Relaxed structures: P4/mbm Nb3B2(100) on Pm-3m Ti3AlC(100)

5 cells of Nb3B2(100) on 6 of Ti3AlC(100), with [01-2] along [012]; the film is strained by +4.8% and −2.6% in the plane and −0.5% along its normal. The learned potential PET-MAD placed the film on the substrate, for up to three pairs of terminations. DFT then relaxed up to 6 Å on each side of the interface, with the rest of the substrate held and the rest of the film rigid, and the same atoms of each slab alone.

The interface (18 Al, 40 B, 18 C, 60 Nb and 54 Ti atoms), relaxed in r2SCAN+rVV10:
190
Lattice="4.163 8.326 0 -8.326 8.326 0 0 0 38.4" pbc="T T F"
Ti -2.082 2.083 7.565
Al -4.16 4.165 7.648
Al 0.003 4.165 7.648
Ti -6.245 6.246 7.565
Ti -2.082 6.246 7.565
Ti 2.081 6.246 7.565
Al -8.323 8.328 7.648
Al -4.16 8.328 7.648
Al 0.003 8.328 7.648
Ti -6.245 10.409 7.565
Ti -2.082 10.409 7.565
Al -4.16 12.491 7.648
C -2.081 2.081 9.579
Ti 0 2.081 9.588
Ti -2.078 4.162 9.59
C -6.244 6.244 9.579
Ti -4.163 6.244 9.588
C -2.081 6.244 9.579
Ti 0 6.244 9.588
C 2.082 6.244 9.579
Ti -6.241 8.325 9.59
Ti -2.078 8.325 9.59
Ti 2.085 8.325 9.59
C -6.244 10.407 9.579
Ti -4.163 10.407 9.588
C -2.081 10.407 9.579
Ti 0 10.407 9.588
Ti -6.241 12.488 9.59
Ti -2.078 12.488 9.59
Ti -4.163 14.57 9.588
Al 0.001 0.003 11.662
Ti -2.079 2.082 11.655
Al -4.162 4.166 11.662
Al 0.001 4.166 11.662
Ti -6.241 6.245 11.655
Ti -2.079 6.245 11.655
Ti 2.084 6.245 11.655
Al -4.162 8.329 11.662
Al 0.001 8.329 11.662
Ti -6.241 10.408 11.655
Ti -2.079 10.408 11.655
Al -4.162 12.492 11.662
Ti -0.001 2.054 13.646
Ti -2.059 4.165 13.71
Ti 2.079 4.171 13.748
C -2.086 6.246 13.731
Ti 0.002 6.278 13.666
Ti -6.269 8.312 13.737
Ti -2.078 8.332 13.708
C -6.233 10.403 13.711
Ti -0.005 10.42 13.737
C 2.073 10.402 13.713
Ti -2.105 12.49 13.727
Ti -4.163 14.558 13.74
Ti -4.163 6.24 13.787
C 2.08 6.247 13.758
Ti 2.101 8.316 13.768
Ti -4.162 10.403 13.81
C -2.09 10.413 13.766
C -2.076 14.563 13.783
Al -0.017 4.219 15.678
Al -0.047 8.325 15.732
Ti -6.453 10.387 15.744
Al -0.019 12.445 15.727
Ti -1.926 2.086 15.764
Ti -1.955 6.283 15.807
Al -4.118 8.299 15.788
Al -4.158 12.581 15.829
Al -4.14 16.582 15.822
Ti 1.991 6.254 15.873
Ti -2.045 10.384 15.883
Ti -2.092 14.541 15.925
Ti 1.918 8.397 17.595
Ti -4.262 10.534 17.57
Ti -4.161 6.03 17.656
C -6.38 10.392 17.741
C -2.017 2.116 17.791
Ti 1.771 4.082 17.761
Ti -1.892 4.16 17.781
Ti -6.042 8.372 17.794
Ti 0.003 10.516 17.784
C -2.056 6.226 17.877
Ti 0.064 6.303 18.029
Ti -2.139 12.359 18.014
Ti -3.989 14.683 18.083
C 2.201 6.155 18.168
C -2.171 10.267 18.169
C -6.09 6.294 18.333
Ti -1.72 8.275 18.308
Ti -0.018 1.607 18.437
B -6.023 10.485 19.257
B -0.01 12.295 19.319
B -5.128 7.118 19.449
B 0.446 8.674 19.389
B 1.512 5.528 19.542
Nb -3.891 9.254 19.806
Nb -2.293 2.548 19.892
Nb -2.861 5.993 19.904
Nb 2.687 7.589 19.929
Nb -4.737 12.655 19.857
Nb -1.111 10.193 20.521
Nb -1.871 13.542 20.548
Nb 0.542 3.536 20.585
Nb -6.92 8.412 20.644
Nb -0.238 6.803 20.809
B -0.606 1.321 21.075
B -2.264 8.018 21.115
B -3.144 11.357 21.131
B -3.945 14.664 21.12
B -1.461 4.642 21.23
Nb -5.424 10.678 21.658
Nb -3.752 4.026 21.753
Nb 2.094 5.663 21.81
Nb -4.559 7.35 21.752
Nb 1.231 9.016 21.757
B 0.64 1.696 22.327
B -1.871 11.715 22.325
B -0.196 5.003 22.417
B -1.051 8.409 22.38
B -2.695 15.001 22.363
Nb -3.11 9.584 22.838
Nb -3.938 12.887 22.849
Nb -1.443 2.875 22.874
Nb -2.287 6.226 22.913
Nb 3.553 7.891 22.883
Nb 1.458 3.707 23.719
Nb -5.203 5.385 23.713
Nb -6.035 8.726 23.709
Nb -0.216 10.399 23.716
Nb 0.626 7.056 23.754
B -3.121 4.184 24.185
B 2.712 5.856 24.2
B -3.959 7.533 24.185
B 1.872 9.189 24.181
B -4.788 10.85 24.155
Nb 0.018 1.526 24.831
Nb -0.815 4.857 24.831
Nb -1.648 8.187 24.831
Nb -2.48 11.517 24.831
Nb -3.313 14.848 24.831
B 1.479 5.527 25.484
B -5.182 7.193 25.484
B 0.646 8.858 25.484
B -6.014 10.523 25.484
B -0.186 12.188 25.484
Nb -2.273 2.651 25.906
Nb -3.105 5.981 25.906
Nb 2.723 7.646 25.906
Nb -3.938 9.312 25.906
Nb -4.771 12.642 25.906
Nb 0.643 3.488 26.812
Nb -0.19 6.818 26.812
Nb -6.851 8.483 26.812
Nb -1.022 10.148 26.812
Nb -1.855 13.479 26.812
B -0.588 1.369 27.226
B -1.421 4.699 27.226
B -2.253 8.03 27.226
B -3.086 11.36 27.226
B -3.919 14.69 27.226
Nb -3.74 4.022 27.911
Nb 2.088 5.687 27.911
Nb -4.573 7.352 27.911
Nb 1.255 9.017 27.911
Nb -5.406 10.682 27.911
B 0.665 1.7 28.582
B -0.168 5.03 28.582
B -1.001 8.361 28.582
B -1.833 11.691 28.582
B -2.666 15.022 28.582
Nb -1.396 2.911 28.977
Nb -2.228 6.241 28.977
Nb 3.6 7.907 28.977
Nb -3.061 9.572 28.977
Nb -3.894 12.902 28.977
Nb 1.504 3.741 29.842
Nb -5.157 5.406 29.842
Nb 0.671 7.071 29.842
Nb -5.99 8.736 29.842
Nb -0.161 10.402 29.842
B -2.98 4.252 30.116
B 2.849 5.917 30.116
B -3.812 7.583 30.116
B 2.016 9.248 30.116
B -4.645 10.913 30.116
Nb -0.073 1.516 30.901
Nb -0.906 4.846 30.901
Nb -1.738 8.176 30.901
Nb -2.571 11.507 30.901
Nb -3.404 14.837 30.901

The strained slab of P4/mbm Nb3B2(100) alone (40 B and 60 Nb atoms), relaxed in r2SCAN+rVV10:
100
Lattice="4.163 8.326 0 -8.326 8.326 0 0 0 25.6" pbc="T T F"
B 1.523 5.519 7.153
B -5.138 7.184 7.153
B 0.69 8.849 7.153
B -5.97 10.514 7.153
B -0.142 12.18 7.153
Nb -2.388 2.589 7.372
Nb -3.221 5.92 7.372
Nb 2.607 7.585 7.372
Nb -4.053 9.25 7.372
Nb -4.886 12.58 7.372
Nb 0.577 3.461 8.152
Nb -0.256 6.791 8.152
Nb -6.917 8.456 8.152
Nb -1.088 10.121 8.152
Nb -1.921 13.452 8.152
B -0.681 1.33 8.639
B -1.513 4.66 8.639
B -2.346 7.991 8.639
B -3.178 11.321 8.639
B -4.011 14.651 8.639
Nb -3.761 4.005 9.35
Nb 2.067 5.67 9.35
Nb -4.593 7.335 9.35
Nb 1.235 9 9.35
Nb -5.426 10.665 9.35
B 0.6 1.679 9.874
B -0.232 5.009 9.874
B -1.065 8.339 9.874
B -1.898 11.67 9.874
B -2.73 15 9.874
Nb -1.448 2.891 10.4
Nb -2.281 6.222 10.4
Nb 3.548 7.887 10.4
Nb -3.113 9.552 10.4
Nb -3.946 12.882 10.4
Nb 1.418 3.712 11.279
Nb -5.243 5.377 11.279
Nb 0.585 7.043 11.279
Nb -6.076 8.708 11.279
Nb -0.247 10.373 11.279
B -3.138 4.181 11.742
B 2.69 5.847 11.742
B -3.971 7.512 11.742
B 1.857 9.177 11.742
B -4.803 10.842 11.742
Nb -0.005 1.514 12.382
Nb -0.838 4.844 12.382
Nb -1.67 8.175 12.382
Nb -2.503 11.505 12.382
Nb -3.335 14.835 12.382
B 1.456 5.515 13.035
B -5.204 7.18 13.035
B 0.624 8.845 13.035
B -6.037 10.511 13.035
B -0.209 12.176 13.035
Nb -2.295 2.638 13.457
Nb -3.128 5.969 13.457
Nb 2.7 7.634 13.457
Nb -3.961 9.299 13.457
Nb -4.793 12.63 13.457
Nb 0.62 3.475 14.363
Nb -0.212 6.806 14.363
Nb -6.873 8.471 14.363
Nb -1.045 10.136 14.363
Nb -1.878 13.466 14.363
B -0.611 1.356 14.777
B -1.443 4.687 14.777
B -2.276 8.017 14.777
B -3.109 11.347 14.777
B -3.941 14.678 14.777
Nb -3.763 4.009 15.462
Nb 2.065 5.674 15.462
Nb -4.596 7.34 15.462
Nb 1.232 9.005 15.462
Nb -5.428 10.67 15.462
B 0.642 1.688 16.133
B -0.191 5.018 16.133
B -1.023 8.348 16.133
B -1.856 11.679 16.133
B -2.689 15.009 16.133
Nb -1.418 2.898 16.528
Nb -2.251 6.229 16.528
Nb 3.577 7.894 16.528
Nb -3.084 9.559 16.528
Nb -3.916 12.889 16.528
Nb 1.481 3.728 17.393
Nb -5.18 5.393 17.393
Nb 0.648 7.059 17.393
Nb -6.012 8.724 17.393
Nb -0.184 10.389 17.393
B -3.002 4.24 17.666
B 2.826 5.905 17.666
B -3.835 7.57 17.666
B 1.993 9.235 17.666
B -4.668 10.9 17.666
Nb -0.096 1.503 18.451
Nb -0.929 4.833 18.451
Nb -1.761 8.164 18.451
Nb -2.594 11.494 18.451
Nb -3.426 14.825 18.451

The interface (18 Al, 40 B, 18 C, 60 Nb and 54 Ti atoms), relaxed in r2SCAN+rVV10:
190
Lattice="4.163 8.326 0 -8.326 8.326 0 0 0 38.4" pbc="T T F"
Ti -2.082 2.083 7.608
Ti -6.245 6.246 7.608
Ti -2.082 6.246 7.608
Ti 2.081 6.246 7.608
Ti -6.245 10.409 7.608
Ti -2.082 10.409 7.608
Al -4.16 4.165 7.69
Al 0.003 4.165 7.69
Al -8.323 8.328 7.69
Al -4.16 8.328 7.69
Al 0.003 8.328 7.69
Al -4.16 12.491 7.69
C -2.081 2.081 9.622
Ti 0 2.081 9.631
Ti -2.078 4.162 9.632
C -6.244 6.244 9.622
Ti -4.163 6.244 9.631
C -2.081 6.244 9.622
Ti 0 6.244 9.631
C 2.082 6.244 9.622
Ti -6.241 8.325 9.632
Ti -2.078 8.325 9.632
Ti 2.085 8.325 9.632
C -6.244 10.407 9.622
Ti -4.163 10.407 9.631
C -2.081 10.407 9.622
Ti 0 10.407 9.631
Ti -6.241 12.488 9.632
Ti -2.078 12.488 9.632
Ti -4.163 14.57 9.631
Al 0.001 0.003 11.704
Ti -2.079 2.082 11.697
Al -4.162 4.166 11.704
Al 0.001 4.166 11.704
Ti -6.241 6.245 11.697
Ti -2.079 6.245 11.697
Ti 2.084 6.245 11.697
Al -4.162 8.329 11.704
Al 0.001 8.329 11.704
Ti -6.241 10.408 11.697
Ti -2.079 10.408 11.697
Al -4.162 12.492 11.704
Ti -2.11 4.161 13.741
Ti -4.153 6.235 13.693
C -6.249 6.261 13.744
Ti -4.162 10.447 13.709
Ti -6.215 12.511 13.736
C -2.079 2.084 13.792
C -2.073 6.24 13.815
C 2.085 6.258 13.824
Ti -6.211 8.348 13.807
Ti -2.103 8.317 13.827
Ti 2.071 8.329 13.762
C -6.249 10.428 13.788
C -2.075 10.401 13.757
Ti -0.002 10.36 13.757
Ti -2.073 12.493 13.758
Ti -4.16 14.607 13.807
Ti 0.001 2.112 13.854
Ti 0.002 6.233 13.852
Al -0.039 0.043 15.798
Al -0.013 4.193 15.771
Ti -6.024 6.217 15.782
Al -4.17 8.354 15.767
Ti -2.232 10.447 15.814
Al 0.006 12.42 15.756
Al -4.151 12.552 15.803
Ti -2.268 6.176 15.919
Al 0.031 8.293 15.854
Ti 1.976 10.381 15.896
Ti -6.071 10.543 15.862
Ti 2.125 6.227 15.961
Ti -0.087 2.233 17.628
Ti 0.024 6.086 17.701
Ti -6.233 8.292 17.664
Ti -2.138 8.396 17.66
Ti -1.96 12.514 17.744
Ti -4.097 14.688 17.686
C -6.129 6.249 17.787
Ti -0.041 10.294 17.865
C -6.35 10.371 17.906
C -2.241 10.454 17.854
C -2.089 2.123 18.046
Ti -2.399 4.169 18.065
C -2.034 6.282 18.173
C 2.21 6.349 18.33
Ti -6.01 12.531 18.292
Ti 1.836 8.383 18.42
Ti -4.375 10.117 18.634
Ti -4.071 6.618 18.663
B 1.254 6.328 19.715
Nb 0.059 4.26 19.823
Nb -0.811 7.598 19.81
Nb -7.355 9.365 19.798
Nb -2.391 14.336 19.842
Nb -1.69 10.842 19.885
B -4.591 4.653 20.017
B -5.398 8.104 20.107
B 0.303 9.606 20.167
B -6.209 11.377 20.285
Nb -1.539 2.087 20.382
Nb 3.498 7.045 20.506
Nb -2.298 5.402 20.61
Nb -3.967 12.089 20.634
Nb -3.143 8.659 20.735
B 0.802 2.708 21.431
B -0.029 6.03 21.411
B -6.676 7.753 21.416
B -1.633 12.7 21.431
B -0.831 9.33 21.48
Nb 2.11 4.887 21.808
Nb -4.533 6.513 21.819
Nb 1.318 8.18 21.758
Nb 0.456 11.505 21.783
Nb -5.338 9.871 21.862
Nb -0.009 0.694 22.689
Nb -0.854 4.003 22.708
Nb -1.661 7.329 22.729
Nb -2.493 10.672 22.747
Nb -3.33 14.019 22.692
B -2.892 5.212 23.121
B 2.949 6.891 23.078
B 2.108 10.211 23.077
B -4.549 11.898 23.133
B -3.713 8.55 23.166
Nb 0.647 6.226 23.775
Nb -6.029 7.89 23.799
Nb -0.173 9.549 23.802
Nb -6.861 11.226 23.797
Nb -1.015 12.877 23.801
B -0.828 2.221 24.397
B -1.653 5.542 24.426
B -2.479 8.88 24.447
B -3.324 12.225 24.429
B -4.156 15.557 24.404
Nb -2.899 3.431 24.888
Nb -3.731 6.761 24.888
Nb 2.097 8.426 24.888
Nb -4.564 10.091 24.888
Nb -5.397 13.422 24.888
Nb 0.015 4.26 25.777
Nb -0.818 7.59 25.777
Nb -7.479 9.255 25.777
Nb -1.651 10.921 25.777
Nb -2.483 14.251 25.777
B -4.57 4.721 26.218
B 1.258 6.386 26.218
B -5.403 8.052 26.218
B 0.425 9.717 26.218
B -6.236 11.382 26.218
Nb -1.451 2.051 26.855
Nb -2.283 5.382 26.855
Nb -3.116 8.712 26.855
Nb -3.949 12.042 26.855
Nb -4.781 15.373 26.855
B 0.85 2.72 27.521
B 0.018 6.05 27.521
B -6.643 7.715 27.521
B -0.815 9.38 27.521
B -1.647 12.711 27.521
Nb 2.086 4.847 27.969
Nb -4.574 6.512 27.969
Nb 1.254 8.178 27.969
Nb -5.407 9.843 27.969
Nb 0.421 11.508 27.969
Nb -0.005 0.671 28.801
Nb -0.837 4.002 28.801
Nb -1.67 7.332 28.801
Nb -2.503 10.662 28.801
Nb -3.335 13.993 28.801
B -2.967 5.189 29.218
B 2.861 6.854 29.218
B -3.8 8.52 29.218
B 2.029 10.185 29.218
B -4.632 11.85 29.218
Nb 0.616 6.223 30.087
Nb -6.045 7.888 30.087
Nb -0.217 9.554 30.087
Nb -6.878 11.219 30.087
Nb -1.05 12.884 30.087
B -0.903 2.188 30.403
B -1.736 5.518 30.403
B -2.568 8.848 30.403
B -3.401 12.179 30.403
B -4.234 15.509 30.403
Nb -2.745 3.475 30.865
Nb -3.577 6.805 30.865
Nb 2.251 8.471 30.865
Nb -4.41 10.136 30.865
Nb -5.242 13.466 30.865

The strained slab of P4/mbm Nb3B2(100) alone (40 B and 60 Nb atoms), relaxed in r2SCAN+rVV10:
100
Lattice="4.163 8.326 0 -8.326 8.326 0 0 0 25.6" pbc="T T F"
Nb 0.146 4.332 7.271
Nb -0.686 7.662 7.271
Nb -7.347 9.328 7.271
Nb -1.519 10.993 7.271
Nb -2.352 14.323 7.271
B 1.124 6.363 7.715
B -5.537 8.029 7.715
B 0.291 9.694 7.715
B -6.369 11.359 7.715
B -0.541 13.024 7.715
Nb -1.521 2.07 8.042
Nb -2.353 5.401 8.042
Nb 3.475 7.066 8.042
Nb -3.186 8.731 8.042
Nb -4.018 12.061 8.042
B 0.73 2.7 8.916
B -0.103 6.03 8.916
B -6.763 7.695 8.916
B -0.935 9.361 8.916
B -1.768 12.691 8.916
Nb 2.114 4.874 9.304
Nb -4.547 6.539 9.304
Nb 1.282 8.204 9.304
Nb -5.379 9.87 9.304
Nb 0.449 11.535 9.304
Nb -0.009 0.707 10.157
Nb -0.842 4.037 10.157
Nb -1.674 7.368 10.157
Nb -2.507 10.698 10.157
Nb -3.34 14.028 10.157
B -2.878 5.253 10.576
B 2.95 6.919 10.576
B -3.711 8.584 10.576
B 2.118 10.249 10.576
B -4.543 11.914 10.576
Nb 0.642 6.248 11.269
Nb -6.018 7.913 11.269
Nb -0.19 9.578 11.269
Nb -6.851 11.243 11.269
Nb -1.023 12.908 11.269
B -0.823 2.252 11.889
B -1.655 5.582 11.889
B -2.488 8.913 11.889
B -3.32 12.243 11.889
B -4.153 15.574 11.889
Nb -2.899 3.461 12.357
Nb -3.731 6.791 12.357
Nb 2.097 8.456 12.357
Nb -4.564 10.121 12.357
Nb -5.396 13.452 12.357
Nb 0.015 4.29 13.247
Nb -0.818 7.62 13.247
Nb -7.479 9.285 13.247
Nb -1.65 10.951 13.247
Nb -2.483 14.281 13.247
B -4.57 4.751 13.687
B 1.258 6.417 13.687
B -5.403 8.082 13.687
B 0.425 9.747 13.687
B -6.235 11.412 13.687
Nb -1.451 2.081 14.324
Nb -2.283 5.412 14.324
Nb -3.116 8.742 14.324
Nb -3.948 12.072 14.324
Nb -4.781 15.403 14.324
B 0.851 2.75 14.99
B 0.018 6.08 14.99
B -6.643 7.745 14.99
B -0.814 9.41 14.99
B -1.647 12.741 14.99
Nb 2.087 4.877 15.438
Nb -4.574 6.543 15.438
Nb 1.254 8.208 15.438
Nb -5.407 9.873 15.438
Nb 0.421 11.538 15.438
Nb -0.004 0.702 16.27
Nb -0.837 4.032 16.27
Nb -1.67 7.362 16.27
Nb -2.502 10.693 16.27
Nb -3.335 14.023 16.27
B -2.967 5.219 16.687
B 2.861 6.885 16.687
B -3.799 8.55 16.687
B 2.029 10.215 16.687
B -4.632 11.88 16.687
Nb 1.449 2.923 17.556
Nb 0.616 6.253 17.556
Nb -6.045 7.918 17.556
Nb -0.217 9.584 17.556
Nb -1.049 12.914 17.556
B -0.903 2.218 17.872
B -1.736 5.548 17.872
B -2.568 8.878 17.872
B -3.401 12.209 17.872
B -4.233 15.539 17.872
Nb -2.744 3.505 18.334
Nb -3.577 6.835 18.334
Nb 2.251 8.501 18.334
Nb -4.409 10.166 18.334
Nb -5.242 13.496 18.334

The interface (18 Al, 40 B, 18 C, 60 Nb and 54 Ti atoms), relaxed in r2SCAN+rVV10:
190
Lattice="4.163 8.326 0 -8.326 8.326 0 0 0 38.4" pbc="T T F"
C -2.082 2.08 7.506
C -6.245 6.243 7.506
C -2.082 6.243 7.506
C 2.081 6.243 7.506
C -6.245 10.406 7.506
C -2.082 10.406 7.506
Ti 0 2.081 7.793
Ti -2.083 4.161 7.793
Ti 2.08 4.161 7.793
Ti -4.163 6.244 7.793
Ti 0 6.244 7.793
Ti -6.246 8.324 7.793
Ti -2.083 8.324 7.793
Ti 2.08 8.324 7.793
Ti -4.163 10.407 7.793
Ti -0.001 10.407 7.793
Ti -2.083 12.487 7.793
Ti -4.163 14.57 7.793
Al -0.001 0.001 9.692
Al -4.164 4.164 9.692
Al -0.002 4.164 9.692
Ti -2.083 6.244 9.722
Ti 2.08 6.244 9.722
Al -4.164 8.327 9.692
Al -0.001 8.327 9.692
Ti -6.246 10.407 9.722
Ti -2.083 10.407 9.722
Ti 2.08 10.407 9.722
Al -4.164 12.49 9.692
Ti -2.083 14.57 9.722
Ti -0.004 2.078 11.788
Ti -2.08 4.162 11.79
Ti -4.167 6.241 11.788
C -2.085 6.243 11.778
Ti -0.004 6.241 11.788
C 2.078 6.243 11.778
Ti -6.243 8.325 11.79
Ti -2.08 8.325 11.79
Ti 2.083 8.325 11.79
C -6.248 10.406 11.778
Ti -4.167 10.404 11.788
C -2.085 10.406 11.778
Ti -0.004 10.404 11.788
C 2.078 10.406 11.778
Ti -6.243 12.488 11.79
Ti -2.08 12.488 11.79
Ti -4.167 14.567 11.788
C -2.085 14.569 11.778
Ti -6.236 6.247 13.823
Ti 2.051 6.252 13.85
Al -4.144 8.33 13.833
Al 4.12 8.343 13.824
Ti -6.215 10.408 13.829
Al -4.175 12.475 13.813
Al -4.149 4.148 13.882
Al -0.008 4.156 13.858
Ti -2.076 6.227 13.89
Al 0.013 8.33 13.878
Ti -2.061 10.39 13.867
Ti 2.034 10.421 13.93
Ti -6.311 8.325 15.761
Ti -2.19 12.478 15.806
Ti -4.173 14.592 15.787
Ti 0.017 2.09 15.87
Ti -0.012 6.199 15.918
C 2.064 6.25 15.928
Ti -4.171 6.289 15.897
Ti -2.053 8.302 15.921
C -6.223 10.428 15.885
Ti -4.156 10.36 15.949
Ti -6.163 12.502 15.899
C -2.089 14.569 15.88
Ti -2.067 4.137 16.038
C -2.098 6.224 16.04
Ti 2.096 8.342 16.027
C -2.069 10.393 15.964
Ti 0.03 10.398 16.07
C -2.051 2.068 16.152
Al -0.22 12.699 17.687
Al -4.25 8.3 17.789
Al -8.238 8.261 17.919
Ti -6.494 10.29 17.93
Ti -2.291 14.488 17.918
Al 0.225 4.295 17.971
Ti 2.332 6.371 17.968
Al -0.267 8.075 17.966
Ti -1.975 10.49 18.072
Al -4.098 12.362 18.102
Ti -2.074 5.847 18.247
Ti -1.427 2.166 18.376
B -6.192 8.082 19.213
B 0.2 6.179 19.299
B -1.544 12.749 19.445
B 0.808 2.874 19.589
B -0.529 9.52 19.588
Nb -4.326 6.515 19.799
Nb 2.262 4.755 19.93
Nb 1.603 8.324 19.869
Nb -4.792 9.997 19.872
Nb 0.649 11.603 19.888
Nb 0.227 0.84 20.635
Nb -1.503 7.535 20.583
Nb -0.699 4.174 20.672
Nb -3.223 14.025 20.661
Nb -2.278 10.748 20.793
B -1.837 2.019 21.097
B -2.723 5.331 21.108
B 3.115 6.959 21.182
B -3.527 8.638 21.259
B -4.352 11.953 21.259
Nb 0.837 6.362 21.726
Nb -5.806 7.968 21.706
Nb 0.059 9.654 21.817
Nb -6.631 11.297 21.794
Nb -0.827 12.993 21.762
B -0.604 2.351 22.385
B -1.447 5.711 22.355
B -2.257 8.983 22.448
B -3.1 12.344 22.437
B -3.919 15.655 22.357
Nb -2.682 3.548 22.893
Nb -3.521 6.861 22.88
Nb 2.334 8.539 22.89
Nb -4.348 10.175 22.943
Nb -5.194 13.537 22.91
Nb 0.213 4.38 23.743
Nb -0.608 7.696 23.741
Nb -7.267 9.35 23.742
Nb -2.282 14.358 23.747
Nb -1.441 11.028 23.773
B -4.356 4.837 24.202
B 1.468 6.501 24.196
B -5.195 8.151 24.194
B 0.646 9.833 24.218
B -6.031 11.494 24.219
Nb -1.218 2.167 24.858
Nb -2.051 5.497 24.858
Nb -2.884 8.828 24.858
Nb -3.716 12.158 24.858
Nb -4.549 15.489 24.858
B 1.076 2.838 25.512
B 0.243 6.168 25.512
B -6.418 7.833 25.512
B -0.59 9.499 25.512
B -1.422 12.829 25.512
Nb 2.319 4.957 25.934
Nb -4.341 6.622 25.934
Nb 1.487 8.287 25.934
Nb -5.174 9.953 25.934
Nb 0.654 11.618 25.934
Nb 0.239 0.798 26.839
Nb -0.593 4.128 26.839
Nb -1.426 7.459 26.839
Nb -2.258 10.789 26.839
Nb -3.091 14.12 26.839
B -1.824 2.01 27.253
B -2.657 5.34 27.253
B 3.171 7.005 27.253
B -3.489 8.67 27.253
B -4.322 12.001 27.253
Nb 0.852 6.328 27.938
Nb -5.809 7.993 27.938
Nb 0.019 9.658 27.938
Nb -6.642 11.323 27.938
Nb -0.814 12.988 27.938
B -0.572 2.341 28.609
B -1.404 5.671 28.609
B -2.237 9.002 28.609
B -3.069 12.332 28.609
B -3.902 15.662 28.609
Nb -2.632 3.552 29.004
Nb -3.464 6.882 29.004
Nb 2.364 8.547 29.004
Nb -4.297 10.213 29.004
Nb -5.13 13.543 29.004
Nb 0.268 4.382 29.869
Nb -0.565 7.712 29.869
Nb -7.226 9.377 29.869
Nb -1.398 11.042 29.869
Nb -2.23 14.373 29.869
B -4.216 4.893 30.143
B 1.612 6.558 30.143
B -5.048 8.223 30.143
B 0.78 9.889 30.143
B -5.881 11.554 30.143
Nb -1.309 2.156 30.928
Nb -2.142 5.487 30.928
Nb -2.974 8.817 30.928
Nb -3.807 12.148 30.928
Nb -4.64 15.478 30.928
